Relaxed crystal structures

LiCo(CO3)2 (R-3), relaxed in r2SCAN+U:
{"group": "R-3", "cell": {"a": 4.493, "c": 14.623}, "sites": [["Li", "3a", 0, 0, 0], ["Co", "3b", 0, 0, 0.5], ["C", "6c", 0, 0, 0.2412], ["O", "18f", 0.0184, 0.2942, 0.2429]]}

LiCoAlO4 (C2/c), relaxed in r2SCAN+U:
{"group": "C2/c", "cell": {"a": 7.922, "b": 7.923, "c": 5.64, "beta": 134.36}, "sites": [["Li", "4e", 0, 0.3862, 0.25], ["Co", "4c", 0.25, 0.25, 0], ["Al", "4a", 0, 0, 0], ["O", "8f", 0.0015, 0.2401, 0.9736], ["O", "8f", 0.222, 0.0149, 0.9668]]}

Li2CoGeO4 (Pc), relaxed in r2SCAN+U:
{"group": "Pn", "cell": {"a": 6.345, "b": 5.459, "c": 5.02, "beta": 90.08}, "sites": [["Li", "2a", 0.75, 0.3272, 0], ["Li", "2a", 0.4986, 0.8375, -0.0006], ["Co", "2a", 0.2444, 0.3348, 0.0009], ["Ge", "2a", -0.0012, 0.8323, 0.0059], ["O", "2a", -0.0008, 0.8253, 0.3571], ["O", "2a", -0.0023, 0.1371, 0.8918], ["O", "2a", 0.2274, 0.6813, 0.8911], ["O", "2a", 0.7702, 0.6771, 0.8972]]}
